Relaxed surfaces of CdSiN2 (Pna21)

Miller indices refer to the conventional cell with roughly a = 5.4 Å, b = 6.8 Å, c = 5.2 Å. A slab's termination, or an adsorbate's site, needn't be the most stable one. Unless it was free, the lattice is the bulk crystal's, which may come from another functional.

A (100) slab (8 Cd, 16 N and 8 Si atoms), relaxed in r2SCAN:
32
Lattice="5.2496 0 0 0 6.7142 0 0 0 23.7881" pbc="T T F"
N 4.829 4.454 7.211
Cd 2.686 4.261 7.369
N 4.324 0.542 7.739
Si 2.71 0.745 7.973
N 1.68 6.152 8.027
Cd 5.213 2.54 8.082
Si 5.196 5.806 8.16
N 2.188 2.247 8.537
N 4.863 5.609 9.912
Si 2.631 2.557 10.24
N 4.333 2.841 10.349
Cd 2.623 5.83 10.268
N 1.705 3.903 10.779
Cd 5.233 0.868 10.883
Si 5.24 4.209 10.884
N 2.224 1.147 11.203
N 4.849 4.504 12.586
Si 2.616 0.852 12.904
Cd 2.609 4.225 12.905
N 4.33 0.546 13.009
N 1.708 6.198 13.439
Cd 5.247 2.473 13.52
Si 0.006 5.914 13.548
N 2.239 2.252 13.876
N 4.813 5.604 15.251
Si 2.571 2.449 15.629
Cd 2.588 5.897 15.706
N 4.305 2.795 15.761
Si 0.085 4.102 15.815
N 1.699 3.899 16.049
Cd 0.061 0.904 16.419
N 2.204 1.097 16.577

A (110) slab (12 Cd, 24 N and 12 Si atoms), relaxed in r2SCAN with the first 16 atoms held:
48
Lattice="5.2496 0 0 0 8.6035 0 0 0 26.3401" pbc="T T F"
Cd 5.231 0.71 11.388
N 2.225 1.113 11.402
N 4.85 7.102 11.782
Cd 2.606 7.505 11.795
Cd 5.231 3.712 12.43
N 2.225 3.637 12.826
Si 2.625 1.931 12.903
N 4.34 1.781 13.197
Si 0 6.655 13.43
N 1.715 6.335 13.512
N 4.34 5.243 13.87
Si 2.625 4.924 13.951
N 1.715 1.194 14.185
Si 0 1.045 14.478
N 4.85 7.942 14.555
Cd 2.606 7.867 14.952
Cd 0.108 5.792 7.226
N 2.227 6.246 7.239
Cd 2.676 4.096 7.547
N 4.813 3.727 7.596
Cd 0.055 0.287 8.345
N 2.213 0.197 8.656
Si 2.613 7.111 8.674
N 4.344 6.975 9.002
Si 5.234 3.271 9.182
N 1.704 2.926 9.292
Si 2.615 1.506 9.686
N 4.338 1.837 9.668
N 1.725 6.411 10.053
Si 0.007 6.246 10.28
N 4.865 4.535 10.417
Cd 2.61 4.458 10.648
Cd 0.001 4.036 15.442
N 2.235 4.49 15.639
Cd 2.622 2.283 15.941
N 4.881 1.851 16.026
Cd 5.216 7.085 16.655
N 2.17 6.975 17.085
Si 2.605 5.282 17.151
N 4.314 5.191 17.451
Si 5.209 1.391 17.703
Si 2.705 8.384 17.816
N 1.687 1.104 17.86
N 4.313 8.587 18.068
Si 0.08 4.19 18.304
N 1.696 4.526 18.406
N 4.803 2.687 18.786
Cd 2.64 2.684 19.2

A (010) slab (8 Cd, 16 N and 8 Si atoms), relaxed in r2SCAN:
32
Lattice="5.2496 0 0 0 5.3795 0 0 0 26.7298" pbc="T T F"
N 2.217 3.302 7.16
Cd 0.058 3.2 7.419
Si 2.691 4.741 7.822
N 4.303 5.17 7.821
N 1.683 0.243 8.86
Cd 2.622 2.241 9.11
Si 5.213 0.372 9.161
N 4.848 2.053 9.442
N 4.85 4.742 10.559
Si 5.246 3.049 10.83
Cd 2.6 4.985 10.905
N 1.713 2.908 11.131
N 4.335 2.511 12.211
Cd 5.223 0.435 12.531
Si 2.619 2.38 12.511
N 2.218 0.704 12.841
N 2.218 3.393 13.889
Cd 5.223 3.124 14.198
Si 2.619 5.07 14.219
N 4.335 5.201 14.519
N 1.713 0.218 15.599
Cd 2.6 2.295 15.825
Si 5.246 0.359 15.9
N 4.85 2.053 16.171
N 4.848 4.743 17.288
Si 5.213 3.062 17.569
Cd 2.622 4.931 17.62
N 1.683 2.933 17.87
Si 2.691 2.051 18.908
N 4.303 2.48 18.908
Cd 0.058 0.51 19.311
N 2.217 0.612 19.57

A (210) slab (20 Cd, 40 N and 20 Si atoms), relaxed in r2SCAN with the first 27 atoms held:
80
Lattice="5.2496 0 0 0 14.4658 0 0 0 26.2537" pbc="T T F"
Si 0 3.349 10.937
N 1.715 8.692 11.548
Si 2.625 7.214 11.559
N 4.34 7.543 11.573
Si 0 9.021 11.562
Cd 5.231 0.263 12.248
Si 2.625 12.887 12.184
N 4.34 12.659 12.422
N 2.225 0.076 12.605
N 4.85 3.695 12.611
Cd 2.606 4.077 12.741
Cd 5.231 5.926 12.877
N 2.225 6.308 13.007
N 4.85 9.927 13.012
N 1.715 11.81 13.196
Cd 2.606 9.74 13.37
Si 0 11.582 13.434
N 1.715 2.459 14.045
Si 2.625 0.981 14.055
N 4.34 1.311 14.07
Si 0 2.789 14.059
Si 2.625 6.654 14.681
Cd 5.231 8.496 14.744
N 4.34 6.426 14.918
N 2.225 8.309 15.102
N 4.85 11.928 15.108
Cd 2.606 12.31 15.238
Cd 5.243 12.629 7.352
N 4.3 10.649 7.466
N 4.802 1.775 7.639
Si 2.673 10.909 7.618
N 2.154 12.501 7.65
Cd 2.684 2.211 7.721
Cd 0.129 3.857 7.877
N 2.235 4.395 8.023
N 4.762 7.858 8.078
N 1.67 9.681 8.142
Cd 2.616 7.531 8.196
Si 5.178 9.453 8.411
N 1.695 0.491 9.012
Si 5.22 0.854 9.004
Si 2.601 13.494 9.024
N 4.326 13.793 9.034
Cd 5.24 6.461 9.64
Si 2.617 4.655 9.674
N 4.334 4.419 9.959
N 2.21 6.299 10.148
N 4.872 9.967 10.132
Cd 2.612 10.261 10.283
Cd 5.227 12.176 10.344
N 2.233 12.557 10.512
N 4.863 1.666 10.576
Cd 2.607 1.528 10.781
N 1.719 3.58 10.768
Cd 0.011 14.127 15.179
N 2.237 0.094 15.551
N 4.875 3.692 15.565
Cd 2.632 3.58 15.722
N 1.731 5.6 15.759
Si 0.015 5.389 15.913
Si 2.599 9.167 16.591
N 4.321 9.53 16.576
N 1.707 10.69 16.562
Si 5.237 10.984 16.555
Si 2.625 0.395 17.223
Cd 0.01 2.169 17.19
N 4.335 0.213 17.489
N 2.224 2.057 17.645
N 4.849 5.743 17.626
Cd 2.623 6.276 17.846
Cd 0.071 8.123 17.959
N 4.813 11.898 18.002
Si 0.103 13.467 18.005
N 2.228 8.366 18.071
N 1.72 13.764 18.201
Cd 2.648 11.708 18.291
Si 2.724 3.224 18.73
Si 0.096 4.569 18.706
N 4.335 3.327 19.113
N 1.712 4.487 19.089

A (210) slab (40 Cd, 80 N and 40 Si atoms), relaxed in r2SCAN:
160
Lattice="5.2496 0 0 0 28.9317 0 0 0 26.8897" pbc="T T F"
N 4.345 26.281 7.144
N 1.718 27.429 7.108
Si 2.723 26.172 7.489
Si 0.109 27.547 7.486
N 4.36 2.594 8.018
Cd 0.034 4.674 7.974
Cd 5.234 18.673 8.01
N 4.272 16.73 8.111
N 4.839 22.308 8.11
Si 2.743 2.889 8.222
Cd 2.689 22.466 8.223
N 2.194 4.451 8.271
N 4.822 8.088 8.332
Si 2.648 16.995 8.276
N 2.146 18.6 8.26
Cd 5.244 24.389 8.286
Cd 2.713 8.577 8.442
N 2.219 24.948 8.502
N 4.862 28.742 8.542
Cd 0.117 10.192 8.636
N 1.731 1.654 8.717
N 2.227 10.741 8.767
Cd 2.585 13.581 8.834
N 4.733 13.961 8.762
N 1.641 15.784 8.818
Si 0.015 1.475 8.972
Cd 2.646 28.61 8.986
Si 5.149 15.557 9.09
Si 2.587 19.592 9.634
N 4.304 19.936 9.613
N 1.678 21.076 9.588
Si 5.205 21.442 9.558
Si 2.623 5.398 9.699
N 4.349 5.65 9.714
N 1.709 6.834 9.725
Si 5.233 7.196 9.713
Si 2.64 25.281 10.212
Si 2.594 10.92 10.439
Cd 5.213 12.719 10.441
N 4.355 25.067 10.376
Cd 0.026 27.069 10.437
N 2.267 26.995 10.561
N 4.876 1.773 10.652
N 4.304 10.664 10.732
N 4.843 16.119 10.799
N 2.177 12.538 10.925
Cd 2.641 2.198 11.009
Cd 5.244 4.054 11.026
Cd 2.58 16.393 10.966
Cd 5.201 18.326 11.03
N 2.215 18.711 11.117
N 4.838 22.332 11.053
N 2.248 4.412 11.153
N 1.709 24.24 11.193
N 4.844 7.938 11.296
Cd 2.588 22.136 11.421
Si 5.241 23.984 11.438
N 1.69 9.823 11.499
Cd 2.602 7.805 11.558
Si 5.227 9.605 11.712
N 1.731 0.46 12.015
N 4.348 28.264 12.047
Si 0.017 0.802 12.081
Si 2.641 27.904 12.058
Si 2.601 13.449 12.317
N 1.68 14.918 12.325
Si 5.216 15.246 12.28
N 4.306 13.782 12.367
Si 2.604 19.095 12.791
Cd 5.214 20.934 12.798
Si 2.644 4.699 12.854
Cd 0 6.547 12.932
N 4.362 4.449 13.089
N 4.316 18.88 13.051
N 4.832 24.381 13.087
N 2.196 20.752 13.166
N 2.244 6.324 13.35
Cd 2.599 24.738 13.294
N 4.843 9.931 13.418
Cd 2.606 10.36 13.446
Cd 5.23 26.574 13.444
N 4.869 1.678 13.54
N 2.218 27.002 13.471
Cd 5.224 12.195 13.596
N 4.82 16.182 13.724
N 1.737 3.553 13.801
N 2.207 12.553 13.803
N 1.692 18.054 13.839
Cd 2.625 1.456 13.958
Si 0.019 3.303 14.036
Cd 2.59 15.999 14.092
Si 5.228 17.839 14.099
N 1.681 23.151 14.523
Si 2.592 21.688 14.609
N 4.304 22.016 14.565
Si 5.226 23.485 14.572
Si 2.641 7.2 14.809
N 1.724 8.67 14.843
Si 0.016 9.029 14.832
N 4.356 7.542 14.874
Si 2.602 27.329 15.178
Cd 5.227 0.197 15.332
N 4.315 27.11 15.391
Si 2.616 12.95 15.452
Cd 5.213 14.798 15.469
N 2.22 0.065 15.594
N 4.872 3.591 15.737
N 4.334 12.694 15.697
N 2.213 14.602 15.836
N 4.839 18.223 15.773
Cd 2.619 3.948 15.863
Cd 0.016 5.804 15.881
Cd 2.577 18.608 15.86
Cd 5.205 20.541 15.924
N 4.802 24.396 15.965
N 2.219 20.815 16.091
N 2.251 6.229 16.238
N 1.679 26.27 16.157
N 4.892 9.939 16.329
Cd 2.588 24.215 16.449
Cd 2.651 9.865 16.453
N 1.73 11.867 16.513
Si 5.219 26.013 16.451
Si 0.016 11.653 16.678
Si 2.609 0.806 17.177
N 4.333 1.169 17.165
N 1.724 2.353 17.176
Si 5.247 2.604 17.191
Si 2.58 15.492 17.332
N 4.303 15.858 17.302
N 1.679 16.998 17.277
Si 5.211 17.342 17.256
Si 2.524 21.376 17.8
Si 2.64 6.527 17.918
Cd 0.021 8.324 17.904
N 4.266 21.15 18.072
N 2.108 22.972 18.128
Cd 5.21 23.352 18.056
N 4.852 26.193 18.122
N 4.356 6.348 18.173
N 2.238 8.192 18.348
Cd 2.741 26.742 18.254
N 4.844 11.986 18.388
Cd 0.088 28.357 18.448
N 4.819 3.551 18.619
Cd 2.62 12.545 18.604
N 4.77 18.333 18.629
Si 0.023 19.939 18.614
N 2.198 28.845 18.557
Si 0.118 5.114 18.667
Cd 0.065 14.468 18.667
N 2.214 14.626 18.78
N 1.647 20.204 18.778
Cd 2.659 3.328 18.916
N 1.735 5.408 18.871
Cd 2.609 18.261 18.88
Si 2.733 9.387 19.404
Si 0.098 10.762 19.4
N 1.721 10.653 19.746
N 4.343 9.505 19.781
